Relaxed structures from a DFT study of an adatom of Mo on free-standing monolayer phosphorene

They can include metastable forms and reference structures, such as a clean host or a free molecule. Learned potentials proposed many of the starting structures, and made any amorphous part.

A slab (MoP144, charge +2, net moment 2 μB), relaxed in HSE06:
145
Lattice="19.7035 0 0 0 27.4992 0 0 0 18" pbc="T T F"
P 14.576 25.455 7.09
P 18.011 25.674 7.097
P 16.171 27.005 7.065
P 19.642 27.187 7.075
P 13.015 27.032 7.299
P 11.361 25.582 7.366
P 1.623 25.765 7.438
P 9.761 27.087 7.437
P 1.633 21.037 7.547
P 3.255 22.526 7.51
P 6.539 22.486 7.507
P 9.826 22.459 7.495
P 13.104 22.485 7.518
P 19.696 22.502 7.463
P 16.428 22.554 7.533
P 8.118 25.629 7.454
P 4.844 25.739 7.536
P 11.529 2.748 7.608
P 4.884 21.041 7.561
P 8.174 21.007 7.558
P 11.477 20.997 7.569
P 14.793 21.078 7.602
P 18.038 21.056 7.559
P 6.53 27.145 7.551
P 8.226 2.76 7.669
P 9.883 4.215 7.726
P 1.635 16.442 7.706
P 4.919 16.446 7.706
P 18.056 16.448 7.709
P 8.208 16.455 7.707
P 11.501 16.46 7.71
P 14.781 16.453 7.711
P 3.275 17.91 7.667
P 6.559 17.911 7.669
P 9.852 17.917 7.677
P 13.144 17.927 7.679
P 16.419 17.923 7.679
P 19.698 17.913 7.667
P 3.233 27.249 7.665
P 14.802 2.631 7.754
P 4.944 2.725 7.79
P 6.571 4.206 7.781
P 13.215 4.175 7.763
P 14.826 7.237 7.844
P 4.953 7.279 7.835
P 8.243 7.276 7.815
P 11.539 7.259 7.82
P 3.301 8.735 7.838
P 6.599 8.74 7.816
P 9.896 8.727 7.812
P 13.188 8.716 7.825
P 1.651 11.847 7.807
P 14.798 11.85 7.8
P 18.076 11.845 7.813
P 4.939 11.856 7.795
P 8.23 11.861 7.789
P 11.517 11.855 7.789
P 0.01 13.316 7.78
P 3.291 13.317 7.775
P 6.582 13.318 7.769
P 9.873 13.321 7.767
P 13.158 13.322 7.772
P 16.438 13.319 7.779
P 3.279 4.156 7.88
P 18.093 7.215 7.922
P 1.666 7.255 7.887
P 0.011 8.704 7.873
P 16.468 8.7 7.86
P 16.59 3.908 8.009
P 1.691 2.633 8.06
P 0.013 4.027 8.06
P 18.221 2.51 8.634
P 16.158 0.046 9.185
Mo 18.425 0.035 9.151
P 14.7 24.941 9.25
P 18.132 24.988 9.23
P 13.039 0.174 9.466
P 9.815 23.343 9.549
P 13.115 23.419 9.547
P 19.673 23.449 9.492
P 16.409 23.591 9.545
P 8.171 24.803 9.536
P 11.426 24.834 9.478
P 1.591 24.923 9.511
P 9.838 0.323 9.551
P 11.508 1.731 9.603
P 3.217 23.423 9.564
P 6.522 23.355 9.57
P 4.897 24.839 9.583
P 6.629 0.348 9.669
P 14.708 1.586 9.703
P 8.253 1.818 9.7
P 3.263 18.81 9.717
P 6.544 18.81 9.72
P 9.838 18.804 9.732
P 13.139 18.816 9.732
P 16.421 18.819 9.73
P 19.693 18.815 9.714
P 1.626 20.284 9.656
P 4.902 20.276 9.666
P 8.191 20.266 9.67
P 11.483 20.271 9.68
P 14.78 20.291 9.697
P 18.059 20.291 9.663
P 3.346 0.349 9.848
P 5.006 1.797 9.832
P 9.891 4.945 9.842
P 0.004 14.192 9.838
P 3.287 14.192 9.834
P 6.575 14.196 9.829
P 9.864 14.198 9.828
P 13.146 14.193 9.833
P 16.427 14.193 9.838
P 1.645 15.662 9.803
P 4.929 15.657 9.802
P 8.217 15.658 9.801
P 11.506 15.664 9.803
P 14.786 15.665 9.805
P 18.067 15.665 9.804
P 13.169 4.919 9.87
P 6.609 4.978 9.882
P 8.262 6.427 9.887
P 11.537 6.404 9.888
P 14.806 6.394 9.916
P 4.982 6.461 9.915
P 0.021 9.582 9.929
P 3.308 9.586 9.908
P 6.596 9.585 9.891
P 9.883 9.575 9.886
P 13.166 9.569 9.895
P 16.44 9.575 9.919
P 4.952 11.049 9.883
P 8.242 11.042 9.874
P 11.525 11.039 9.874
P 14.799 11.047 9.888
P 18.078 11.049 9.904
P 1.663 11.053 9.898
P 16.44 4.922 10.017
P 3.338 5.002 9.955
P 18.074 6.415 10.017
P 1.705 6.484 9.983
P 0.071 5.008 10.071
P 1.907 1.975 10.166
P 18.104 1.988 10.761
P 0.196 0.842 10.935

A slab (MoP144, charge +1, net moment 1 μB), relaxed in HSE06:
145
Lattice="19.7035 0 0 0 27.4992 0 0 0 18" pbc="T T F"
P 16.346 26.918 7.17
P 18.051 25.502 7.333
P 14.677 25.487 7.419
P 13.055 26.997 7.423
P 11.391 25.543 7.508
P 11.519 2.736 7.634
P 8.121 25.594 7.624
P 9.78 27.052 7.552
P 14.822 2.704 7.711
P 8.236 2.756 7.687
P 9.885 4.22 7.712
P 13.185 4.179 7.735
P 4.888 21.014 7.742
P 8.161 21.002 7.721
P 11.461 20.991 7.715
P 14.755 21.003 7.726
P 18.042 21.017 7.738
P 6.526 22.485 7.705
P 9.812 22.458 7.667
P 13.102 22.46 7.661
P 16.394 22.475 7.732
P 19.688 22.483 7.705
P 6.515 27.104 7.713
P 4.984 2.73 7.815
P 18.145 2.761 7.782
P 6.597 4.231 7.765
P 16.459 4.184 7.772
P 4.955 7.31 7.834
P 8.241 7.313 7.805
P 11.528 7.301 7.808
P 14.803 7.289 7.837
P 6.597 8.783 7.826
P 9.888 8.775 7.822
P 13.17 8.767 7.833
P 8.221 11.871 7.842
P 11.505 11.871 7.843
P 3.289 13.334 7.848
P 6.575 13.337 7.841
P 9.862 13.34 7.837
P 13.146 13.339 7.841
P 16.429 13.334 7.847
P 1.632 16.439 7.824
P 4.912 16.439 7.821
P 8.198 16.438 7.812
P 11.483 16.439 7.81
P 14.769 16.439 7.815
P 18.053 16.44 7.822
P 3.27 17.909 7.806
P 6.554 17.906 7.796
P 9.839 17.907 7.789
P 13.126 17.906 7.793
P 16.41 17.907 7.8
P 19.694 17.907 7.807
P 1.625 21.018 7.754
P 3.256 22.499 7.75
P 4.805 25.711 7.797
P 0.083 4.206 7.889
P 3.311 4.166 7.889
P 1.667 7.286 7.892
P 18.089 7.283 7.883
P 0.024 8.75 7.865
P 16.448 8.75 7.852
P 3.299 8.764 7.859
P 1.649 11.865 7.864
P 4.934 11.868 7.853
P 14.787 11.868 7.852
P 18.07 11.865 7.862
P 0.007 13.332 7.851
P 1.585 25.735 7.865
P 3.21 27.232 7.942
P 1.669 2.706 8.059
P 19.498 27.013 8.077
P 16.394 0.326 9.211
P 13.063 0.244 9.526
P 17.99 24.811 9.462
P 9.872 0.355 9.641
P 11.437 24.823 9.627
P 14.718 24.867 9.573
P 14.734 1.634 9.71
P 11.523 1.786 9.654
P 8.3 1.864 9.739
P 9.82 23.336 9.719
P 13.095 23.383 9.697
P 8.179 24.803 9.714
P 6.679 0.398 9.791
P 17.807 1.86 9.776
P 13.16 4.945 9.836
P 9.89 4.969 9.82
P 1.62 20.231 9.845
P 4.909 20.231 9.835
P 8.186 20.234 9.82
P 11.471 20.236 9.817
P 14.753 20.234 9.822
P 18.043 20.232 9.83
P 3.262 23.298 9.835
P 6.541 23.334 9.773
P 16.33 23.382 9.783
P 19.637 23.362 9.76
P 4.888 24.792 9.837
P 5.128 1.923 9.891
P 3.355 5.042 9.945
P 6.621 5.006 9.863
P 16.44 4.964 9.866
P 11.532 6.431 9.868
P 14.792 6.424 9.898
P 4.997 6.5 9.911
P 8.268 6.462 9.871
P 0.015 9.582 9.938
P 3.307 9.584 9.937
P 6.592 9.58 9.913
P 9.874 9.576 9.909
P 13.151 9.576 9.917
P 16.432 9.577 9.929
P 1.659 11.049 9.944
P 8.234 11.049 9.919
P 11.512 11.048 9.921
P 14.79 11.047 9.93
P 18.073 11.046 9.941
P 4.95 11.052 9.932
P -0.002 14.171 9.922
P 3.284 14.169 9.921
P 6.569 14.17 9.914
P 9.852 14.171 9.911
P 13.134 14.173 9.914
P 16.417 14.172 9.918
P 1.641 15.638 9.91
P 4.925 15.639 9.907
P 8.209 15.641 9.9
P 11.492 15.643 9.898
P 14.775 15.642 9.903
P 18.059 15.64 9.908
P 3.266 18.764 9.872
P 6.55 18.76 9.86
P 9.83 18.766 9.851
P 13.112 18.763 9.856
P 16.399 18.767 9.861
P 19.684 18.761 9.872
P 1.621 24.781 9.862
P 3.446 0.534 10.042
P 0.022 5.013 9.957
P 1.681 6.477 9.977
P 18.061 6.456 9.96
P 1.983 2.171 10.238
Mo 18.525 27.177 10.298
P 0.706 0.591 10.83

A slab (MoP144, charge +1, net moment 1 μB), relaxed in HSE06:
145
Lattice="19.7035 0 0 0 27.4992 0 0 0 18" pbc="T T F"
P 1.657 25.639 7.237
P 18.047 25.639 7.236
P 0 27.095 7.188
P 0 22.396 7.438
P 3.324 27.09 7.381
P 16.38 27.09 7.38
P 4.953 25.599 7.453
P 8.221 25.596 7.541
P 11.482 25.596 7.54
P 14.75 25.599 7.452
P 6.593 27.078 7.49
P 9.852 27.074 7.528
P 13.111 27.078 7.488
P 1.631 2.689 7.566
P 4.919 2.69 7.579
P 8.209 2.702 7.572
P 11.494 2.702 7.571
P 14.785 2.69 7.578
P 18.073 2.689 7.565
P 0 4.163 7.601
P 3.275 4.153 7.618
P 6.558 4.163 7.613
P 9.852 4.175 7.604
P 13.145 4.163 7.612
P 16.429 4.153 7.617
P 1.682 20.988 7.614
P 18.022 20.988 7.614
P 6.568 22.52 7.648
P 9.852 22.505 7.643
P 13.136 22.52 7.647
P 1.643 7.28 7.681
P 4.923 7.277 7.678
P 8.208 7.276 7.677
P 11.496 7.276 7.676
P 14.781 7.277 7.677
P 18.061 7.28 7.68
P 0 8.747 7.695
P 3.284 8.748 7.696
P 6.566 8.746 7.696
P 9.852 8.744 7.695
P 13.137 8.746 7.695
P 16.42 8.748 7.695
P 1.644 11.873 7.724
P 4.929 11.873 7.727
P 8.211 11.875 7.728
P 11.492 11.875 7.727
P 14.775 11.874 7.726
P 18.06 11.873 7.723
P 0 13.34 7.731
P 3.286 13.341 7.734
P 6.57 13.344 7.738
P 9.852 13.345 7.737
P 13.134 13.344 7.737
P 16.418 13.341 7.733
P 1.649 16.456 7.725
P 4.933 16.461 7.736
P 8.21 16.476 7.742
P 11.494 16.476 7.741
P 14.771 16.461 7.735
P 18.056 16.456 7.724
P 0 17.917 7.716
P 3.29 17.926 7.725
P 6.564 17.941 7.734
P 9.852 17.945 7.738
P 13.14 17.941 7.733
P 16.414 17.926 7.724
P 8.204 21.039 7.682
P 11.5 21.039 7.681
P 4.908 21.075 7.7
P 14.795 21.075 7.699
P 3.255 22.53 7.652
P 16.449 22.53 7.651
P 1.51 24.906 9.347
P 18.193 24.906 9.346
P 0 0.203 9.357
P 3.276 0.297 9.498
P 16.427 0.297 9.497
P 0 23.302 9.484
P 6.573 0.356 9.586
P 9.852 0.38 9.614
P 13.131 0.356 9.584
P 1.613 1.724 9.592
P 18.091 1.725 9.591
P 4.901 1.789 9.626
P 8.202 1.842 9.631
P 11.502 1.842 9.631
P 14.803 1.789 9.625
P 4.924 24.906 9.577
P 14.78 24.906 9.576
P 0 4.94 9.697
P 3.279 4.939 9.71
P 6.564 4.942 9.708
P 9.852 4.943 9.702
P 13.14 4.942 9.707
P 16.425 4.939 9.709
P 1.639 6.411 9.741
P 4.921 6.41 9.739
P 8.208 6.412 9.739
P 11.496 6.412 9.738
P 14.783 6.411 9.738
P 18.064 6.411 9.741
P 1.634 20.249 9.725
P 18.07 20.249 9.724
P 6.543 23.405 9.695
P 9.852 23.377 9.7
P 13.161 23.405 9.693
P 3.223 23.506 9.694
P 16.481 23.505 9.692
P 8.21 24.854 9.651
P 11.494 24.854 9.65
P 0 9.557 9.778
P 3.284 9.557 9.78
P 6.568 9.554 9.78
P 9.852 9.552 9.78
P 13.136 9.554 9.779
P 16.42 9.557 9.779
P 1.642 11.027 9.793
P 4.927 11.025 9.795
P 8.211 11.023 9.795
P 11.493 11.023 9.795
P 14.777 11.026 9.794
P 18.062 11.027 9.792
P 0 14.165 9.807
P 3.285 14.166 9.811
P 6.571 14.168 9.816
P 9.852 14.173 9.814
P 13.133 14.168 9.815
P 16.419 14.166 9.81
P 1.642 15.635 9.804
P 4.927 15.636 9.813
P 8.209 15.643 9.817
P 11.495 15.643 9.816
P 14.777 15.636 9.812
P 18.062 15.635 9.803
P 0 18.775 9.778
P 3.279 18.786 9.789
P 6.561 18.795 9.801
P 9.852 18.794 9.806
P 13.143 18.795 9.8
P 16.424 18.786 9.788
P 4.915 20.265 9.783
P 8.206 20.265 9.777
P 11.498 20.265 9.777
P 14.789 20.265 9.782
Mo -0.001 25.936 10.812

A slab (MoP144), relaxed in HSE06:
145
Lattice="19.7035 0 0 0 27.4992 0 0 0 18" pbc="T T F"
P 0 27.132 7.187
P 0 22.301 7.271
P 1.628 25.656 7.26
P 18.075 25.656 7.261
P 4.933 25.619 7.447
P 14.771 25.619 7.448
P 3.294 27.097 7.422
P 16.409 27.097 7.423
P 1.636 2.697 7.545
P 18.068 2.697 7.546
P 1.714 20.931 7.511
P 17.99 20.931 7.511
P 8.213 25.612 7.518
P 11.491 25.612 7.518
P 6.579 27.09 7.481
P 9.852 27.083 7.513
P 13.124 27.09 7.482
P 4.917 2.7 7.56
P 8.208 2.71 7.552
P 11.495 2.71 7.553
P 14.787 2.7 7.561
P 0 4.169 7.585
P 3.276 4.168 7.594
P 6.558 4.17 7.592
P 9.852 4.18 7.582
P 13.146 4.17 7.592
P 16.428 4.168 7.594
P 4.922 7.282 7.645
P 8.207 7.282 7.64
P 11.496 7.282 7.64
P 14.781 7.282 7.646
P 0 17.903 7.637
P 3.295 17.91 7.648
P 16.409 17.91 7.648
P 4.906 21.081 7.63
P 8.202 21.051 7.618
P 11.502 21.051 7.619
P 14.798 21.082 7.63
P 3.24 22.525 7.59
P 6.563 22.529 7.601
P 9.852 22.514 7.591
P 13.141 22.529 7.601
P 16.464 22.525 7.59
P 1.641 7.282 7.651
P 18.062 7.282 7.651
P 9.852 8.749 7.656
P 0 8.75 7.668
P 3.282 8.752 7.665
P 6.565 8.751 7.659
P 13.139 8.751 7.659
P 16.422 8.752 7.666
P 1.642 11.867 7.684
P 4.927 11.867 7.682
P 8.211 11.868 7.678
P 11.493 11.868 7.678
P 14.777 11.867 7.682
P 18.061 11.867 7.684
P 0 13.334 7.683
P 3.284 13.335 7.684
P 6.569 13.336 7.683
P 9.852 13.338 7.679
P 13.135 13.336 7.683
P 16.419 13.335 7.684
P 1.65 16.442 7.659
P 4.936 16.443 7.67
P 14.768 16.444 7.67
P 18.053 16.442 7.659
P 8.21 16.464 7.673
P 11.493 16.464 7.673
P 6.564 17.927 7.657
P 9.852 17.933 7.663
P 13.139 17.928 7.657
P 0 23.191 9.294
P 0 0.233 9.386
P 1.392 24.883 9.366
P 18.312 24.883 9.366
P 3.265 0.323 9.534
P 16.439 0.323 9.535
P 4.897 24.88 9.55
P 6.566 0.372 9.573
P 9.852 0.389 9.596
P 13.137 0.372 9.574
P 1.612 1.768 9.584
P 4.9 1.81 9.61
P 14.804 1.809 9.611
P 18.092 1.768 9.584
P 8.202 1.85 9.611
P 11.502 1.85 9.612
P 1.635 20.24 9.636
P 18.069 20.24 9.636
P 9.852 23.375 9.65
P 3.181 23.504 9.63
P 16.523 23.504 9.631
P 8.202 24.845 9.616
P 11.501 24.845 9.617
P 14.807 24.88 9.55
P 0 4.948 9.682
P 3.281 4.952 9.686
P 6.566 4.956 9.682
P 9.852 4.959 9.676
P 13.138 4.956 9.683
P 16.423 4.951 9.687
P 1.639 6.421 9.713
P 4.922 6.424 9.708
P 8.208 6.427 9.704
P 11.495 6.427 9.704
P 14.782 6.424 9.709
P 18.065 6.421 9.714
P 3.284 9.563 9.748
P 6.569 9.561 9.742
P 9.852 9.559 9.739
P 13.135 9.561 9.742
P 16.419 9.563 9.748
P 8.211 11.03 9.749
P 11.492 11.03 9.749
P 1.642 15.639 9.745
P 18.061 15.639 9.745
P 0 18.765 9.694
P 3.28 18.774 9.708
P 6.56 18.788 9.72
P 9.852 18.787 9.726
P 13.144 18.788 9.721
P 16.424 18.774 9.709
P 4.913 20.255 9.706
P 8.205 20.255 9.704
P 11.498 20.255 9.704
P 14.79 20.255 9.706
P 6.534 23.397 9.651
P 13.169 23.397 9.652
P 0 9.563 9.75
P 1.642 11.033 9.757
P 4.927 11.032 9.754
P 14.776 11.032 9.754
P 18.061 11.033 9.757
P 0 14.169 9.756
P 3.285 14.168 9.757
P 6.572 14.166 9.758
P 9.852 14.171 9.753
P 13.131 14.166 9.758
P 16.419 14.168 9.757
P 4.93 15.635 9.751
P 8.21 15.641 9.751
P 11.494 15.64 9.751
P 14.774 15.635 9.752
Mo 0.001 25.998 10.813

A slab (MoP144, charge -1, net moment 1 μB), relaxed in HSE06:
145
Lattice="19.7035 0 0 0 27.4992 0 0 0 18" pbc="T T F"
P 18.062 25.552 7.341
P 16.522 27.055 7.547
P 19.601 27.056 7.547
P 1.578 25.622 7.864
P 8.21 25.637 7.945
P 14.842 25.622 7.864
P 4.909 2.688 8.03
P 8.21 2.697 8.015
P 11.512 2.688 8.03
P 6.555 4.155 8.028
P 9.865 4.155 8.028
P 1.641 7.267 8.036
P 4.924 7.273 8.016
P 8.21 7.274 8.013
P 11.496 7.273 8.016
P 14.779 7.267 8.037
P 18.062 7.26 8.049
P 3.28 8.741 8.016
P 6.567 8.742 8.009
P 9.853 8.742 8.009
P 13.14 8.741 8.016
P 16.424 8.733 8.029
P 19.7 8.733 8.029
P 1.64 11.866 8.004
P 4.925 11.867 7.999
P 8.21 11.866 7.998
P 11.494 11.867 8
P 14.779 11.866 8.004
P 18.062 11.866 8.006
P -0.001 13.336 8.001
P 3.283 13.336 7.998
P 6.568 13.336 7.996
P 9.852 13.336 7.996
P 13.137 13.336 7.998
P 16.421 13.336 8.001
P 1.641 16.463 8.001
P 4.927 16.457 7.997
P 8.21 16.461 7.999
P 11.493 16.457 7.997
P 14.779 16.463 8.001
P 18.062 16.464 8.002
P 0 17.934 8.002
P 3.286 17.928 7.995
P 6.567 17.928 7.996
P 9.853 17.928 7.996
P 13.133 17.928 7.995
P 16.42 17.934 8.002
P 1.637 21.043 7.997
P 8.21 21.049 7.99
P 14.783 21.042 7.997
P 18.062 21.034 8
P 4.913 21.051 7.999
P 11.506 21.051 7.999
P 3.271 22.52 7.982
P 6.561 22.513 7.977
P 9.859 22.513 7.977
P 13.149 22.519 7.982
P 16.432 22.513 8.004
P 19.691 22.513 8.004
P 4.895 25.66 7.951
P 11.525 25.659 7.951
P 3.215 27.097 7.983
P 6.561 27.109 7.96
P 9.859 27.109 7.96
P 13.205 27.097 7.983
P 1.609 2.668 8.07
P 14.811 2.668 8.07
P 3.256 4.146 8.051
P 13.164 4.146 8.051
P 16.441 4.145 8.096
P 19.682 4.145 8.096
P 18.062 2.656 8.204
Mo 18.062 26.797 9.492
P 3.246 23.405 10.035
P 6.557 23.364 10.039
P 9.863 23.364 10.039
P 13.174 23.404 10.035
P 4.915 24.837 10.019
P 8.21 24.822 10.023
P 11.505 24.837 10.019
P 1.572 24.859 9.973
P 14.848 24.859 9.973
P 3.25 0.371 10.088
P 6.57 0.381 10.051
P 9.85 0.381 10.051
P 13.17 0.37 10.088
P 4.912 1.827 10.09
P 11.508 1.827 10.09
P 8.21 1.853 10.079
P 3.285 4.989 10.122
P 6.566 4.985 10.1
P 9.854 4.985 10.1
P 13.135 4.989 10.122
P 1.654 6.47 10.124
P 4.927 6.456 10.095
P 8.21 6.452 10.091
P 11.493 6.456 10.095
P 14.766 6.47 10.124
P 18.062 6.464 10.14
P 0.001 9.58 10.097
P 3.286 9.579 10.087
P 6.568 9.577 10.081
P 9.852 9.577 10.081
P 13.134 9.579 10.087
P 16.419 9.58 10.097
P 1.644 11.048 10.083
P 4.928 11.047 10.077
P 8.21 11.045 10.076
P 11.492 11.047 10.077
P 14.776 11.048 10.083
P 18.062 11.049 10.086
P 0 14.167 10.075
P 3.284 14.165 10.073
P 6.569 14.163 10.072
P 9.851 14.163 10.072
P 13.136 14.165 10.073
P 16.42 14.167 10.076
P 1.643 15.635 10.076
P 4.927 15.632 10.072
P 8.21 15.632 10.073
P 11.493 15.632 10.072
P 14.777 15.635 10.076
P 18.062 15.636 10.078
P 0.003 18.756 10.081
P 3.286 18.753 10.07
P 6.568 18.76 10.07
P 9.852 18.76 10.07
P 13.134 18.753 10.071
P 16.417 18.756 10.081
P 1.647 20.224 10.076
P 4.923 20.227 10.074
P 8.21 20.229 10.067
P 11.496 20.227 10.074
P 14.772 20.224 10.076
P 18.062 20.224 10.084
P 0.052 23.272 10.11
P 16.368 23.272 10.11
P 1.684 1.908 10.172
P 14.736 1.907 10.172
P 0.01 5.004 10.157
P 16.41 5.004 10.158
P 18.062 2.083 10.394
P 18.062 24.635 10.373
P 16.449 0.624 10.658
P 19.675 0.624 10.659

A slab (MoP144, charge -1, net moment 1 μB), relaxed in HSE06:
145
Lattice="19.7035 0 0 0 27.4992 0 0 0 18" pbc="T T F"
P 18.06 25.618 7.029
P 16.358 27.043 7.033
P 14.716 25.58 7.189
P 13.066 27.047 7.227
P 9.844 17.911 7.347
P 13.131 17.913 7.349
P 8.173 21.026 7.34
P 11.476 21.022 7.332
P 14.77 21.043 7.339
P 18.051 21.065 7.346
P 0 22.528 7.339
P 9.823 22.484 7.324
P 13.114 22.496 7.312
P 11.412 25.583 7.269
P 9.787 27.071 7.336
P 11.514 2.726 7.427
P 1.644 11.843 7.43
P 4.927 11.85 7.423
P 14.787 11.85 7.419
P 18.068 11.843 7.427
P 8.215 11.857 7.414
P 11.502 11.856 7.415
P 0.003 13.314 7.409
P 3.282 13.316 7.406
P 6.567 13.321 7.398
P 9.858 13.325 7.394
P 13.146 13.322 7.397
P 16.429 13.316 7.404
P 1.633 16.447 7.369
P 4.913 16.445 7.367
P 8.201 16.441 7.36
P 11.489 16.443 7.358
P 14.776 16.446 7.362
P 18.056 16.448 7.365
P 3.273 17.918 7.362
P 6.557 17.911 7.353
P 16.415 17.919 7.354
P 19.696 17.918 7.359
P 1.633 21.049 7.359
P 4.896 21.035 7.354
P 3.268 22.525 7.394
P 6.535 22.504 7.356
P 16.402 22.525 7.378
P 8.129 25.617 7.378
P 8.223 2.742 7.476
P 14.817 2.688 7.512
P 18.115 2.678 7.541
P 6.573 4.202 7.528
P 9.874 4.199 7.476
P 13.183 4.162 7.497
P 16.465 4.153 7.526
P 1.655 7.234 7.541
P 18.08 7.233 7.532
P 4.94 7.275 7.494
P 8.228 7.29 7.475
P 11.517 7.282 7.475
P 14.793 7.261 7.488
P 0.015 8.703 7.507
P 3.279 8.723 7.495
P 13.162 8.744 7.466
P 16.448 8.713 7.487
P 6.579 8.752 7.462
P 9.875 8.752 7.459
P 4.803 25.737 7.55
P 6.52 27.115 7.499
P 4.964 2.701 7.608
P 1.584 25.777 7.589
P 0.065 4.125 7.65
P 3.267 4.101 7.662
P 3.211 27.252 7.735
P 1.644 2.612 7.863
P 19.509 27.074 7.898
P 16.495 0.336 9.142
P 18.019 24.862 9.13
P 13.092 0.273 9.332
P 14.735 24.858 9.312
P 9.874 0.362 9.427
P 11.526 1.791 9.449
P 8.208 15.639 9.444
P 11.494 15.641 9.443
P 14.778 15.642 9.445
P 18.06 15.641 9.449
P 3.267 18.75 9.436
P 6.554 18.738 9.427
P 9.839 18.745 9.419
P 13.125 18.749 9.42
P 16.41 18.762 9.422
P 19.687 18.754 9.431
P 1.624 20.221 9.432
P 4.915 20.21 9.43
P 8.193 20.209 9.419
P 11.481 20.215 9.413
P 14.762 20.224 9.415
P 18.052 20.23 9.417
P 6.543 23.298 9.445
P 9.835 23.304 9.397
P 13.121 23.362 9.371
P 16.37 23.391 9.44
P 19.64 23.376 9.4
P 8.186 24.763 9.439
P 11.453 24.793 9.358
P 14.779 1.649 9.51
P 8.289 1.86 9.528
P 6.581 9.598 9.529
P 9.866 9.599 9.525
P 13.147 9.594 9.53
P 16.429 9.584 9.547
P 1.648 11.056 9.522
P 4.935 11.062 9.513
P 8.222 11.066 9.503
P 11.508 11.066 9.504
P 14.792 11.058 9.509
P 18.07 11.054 9.519
P 3.28 14.171 9.47
P 6.566 14.171 9.464
P 9.852 14.172 9.46
P 13.137 14.173 9.462
P 16.42 14.172 9.468
P 19.701 14.171 9.472
P 1.638 15.64 9.452
P 4.922 15.639 9.45
P 3.253 23.271 9.496
P 6.668 0.395 9.58
P 17.877 1.938 9.624
P 6.601 5.036 9.597
P 9.878 5.009 9.557
P 13.153 4.984 9.57
P 16.429 4.966 9.615
P 14.798 6.448 9.568
P 1.657 6.469 9.646
P 4.96 6.509 9.586
P 8.248 6.493 9.56
P 11.524 6.468 9.556
P 18.054 6.46 9.633
P 0.008 9.586 9.562
P 3.295 9.592 9.554
P 1.626 24.784 9.558
P 4.89 24.75 9.553
P 5.097 1.9 9.681
P 0.002 4.999 9.707
P 3.332 5.033 9.695
P 3.405 0.522 9.849
P 1.914 2.115 10.06
Mo 18.572 27.15 10.095
P 0.676 0.564 10.971

A slab (MoP144, net moment 2 μB), relaxed in HSE06:
145
Lattice="19.7035 0 0 0 27.4992 0 0 0 18" pbc="T T F"
P 18.055 25.619 7.118
P 16.352 27.055 7.098
P 14.718 25.576 7.204
P 13.073 27.052 7.226
P 9.853 13.336 7.349
P 1.638 16.45 7.339
P 4.92 16.449 7.337
P 8.207 16.448 7.332
P 11.492 16.451 7.333
P 14.777 16.451 7.337
P 18.057 16.451 7.339
P 3.278 17.92 7.338
P 6.563 17.917 7.332
P 9.848 17.918 7.329
P 13.134 17.92 7.334
P 16.417 17.922 7.339
P 19.699 17.92 7.339
P 1.646 21.032 7.336
P 4.914 21.026 7.334
P 8.19 21.025 7.327
P 11.486 21.022 7.326
P 14.778 21.042 7.342
P 18.053 21.047 7.343
P 0.006 22.503 7.326
P 6.55 22.5 7.339
P 9.837 22.487 7.318
P 13.123 22.497 7.319
P 8.149 25.602 7.346
P 11.428 25.582 7.266
P 9.798 27.066 7.303
P 8.207 2.743 7.406
P 11.49 2.739 7.354
P 14.787 2.722 7.437
P 9.85 4.211 7.398
P 13.148 4.191 7.412
P 4.928 7.28 7.434
P 8.215 7.296 7.409
P 11.503 7.295 7.407
P 14.782 7.281 7.425
P 0.01 8.725 7.437
P 3.274 8.734 7.431
P 16.436 8.735 7.418
P 6.566 8.758 7.399
P 9.859 8.763 7.392
P 13.147 8.76 7.398
P 1.642 11.857 7.378
P 4.924 11.862 7.37
P 8.211 11.866 7.362
P 11.496 11.867 7.363
P 14.781 11.863 7.368
P 18.064 11.858 7.375
P 0.001 13.328 7.361
P 3.281 13.329 7.359
P 6.565 13.333 7.353
P 13.14 13.334 7.352
P 16.424 13.33 7.358
P 3.281 22.509 7.368
P 16.414 22.516 7.38
P 6.538 27.102 7.442
P 4.953 2.695 7.544
P 18.089 2.711 7.498
P 6.556 4.203 7.456
P 16.438 4.186 7.454
P 1.646 7.251 7.481
P 18.072 7.259 7.468
P 1.632 25.716 7.534
P 4.838 25.705 7.501
P 0.063 4.127 7.604
P 3.253 4.091 7.605
P 3.24 27.215 7.661
P 1.631 2.603 7.829
P 19.608 27.068 7.757
P 16.342 0.391 9.176
P 18.046 24.788 9.199
P 13.059 0.321 9.324
P 14.737 24.848 9.324
P 9.86 0.38 9.387
P 11.488 1.832 9.394
P 8.214 11.068 9.448
P 11.497 11.07 9.449
P -0.002 14.169 9.431
P 3.282 14.169 9.429
P 6.567 14.169 9.424
P 9.851 14.169 9.422
P 13.135 14.169 9.424
P 16.419 14.168 9.428
P 1.64 15.637 9.419
P 4.924 15.637 9.418
P 8.209 15.637 9.414
P 11.493 15.638 9.414
P 14.777 15.637 9.417
P 18.06 15.637 9.419
P 3.278 18.741 9.416
P 6.563 18.734 9.41
P 9.845 18.741 9.406
P 13.129 18.741 9.412
P 16.415 18.746 9.415
P 19.698 18.74 9.416
P 1.634 20.21 9.413
P 4.923 20.205 9.411
P 8.201 20.207 9.406
P 11.487 20.211 9.407
P 14.769 20.212 9.415
P 18.059 20.212 9.414
P 6.562 23.295 9.428
P 9.842 23.307 9.394
P 19.682 23.324 9.399
P 13.12 23.354 9.382
P 8.197 24.768 9.417
P 11.46 24.797 9.36
P 6.671 0.393 9.522
P 14.688 1.762 9.474
P 8.274 1.875 9.467
P 17.854 1.908 9.534
P 6.589 5.036 9.529
P 9.861 5.015 9.483
P 13.132 5.003 9.492
P 16.413 5.005 9.531
P 4.952 6.512 9.528
P 8.232 6.497 9.495
P 11.501 6.482 9.488
P 14.771 6.474 9.506
P 0.003 9.596 9.494
P 3.289 9.598 9.491
P 6.573 9.599 9.468
P 9.857 9.6 9.463
P 13.138 9.599 9.467
P 16.421 9.595 9.48
P 1.645 11.065 9.467
P 4.93 11.067 9.458
P 14.781 11.065 9.454
P 18.063 11.063 9.463
P 3.282 23.26 9.47
P 16.365 23.367 9.455
P 4.91 24.748 9.52
P 1.651 24.756 9.528
P 5.099 1.895 9.618
P 3.319 5.042 9.63
P 19.696 5.029 9.639
P 1.654 6.489 9.586
P 18.044 6.489 9.564
P 3.427 0.498 9.774
P 1.929 2.082 10.014
Mo 18.628 27.179 9.953
P 0.749 0.473 10.902
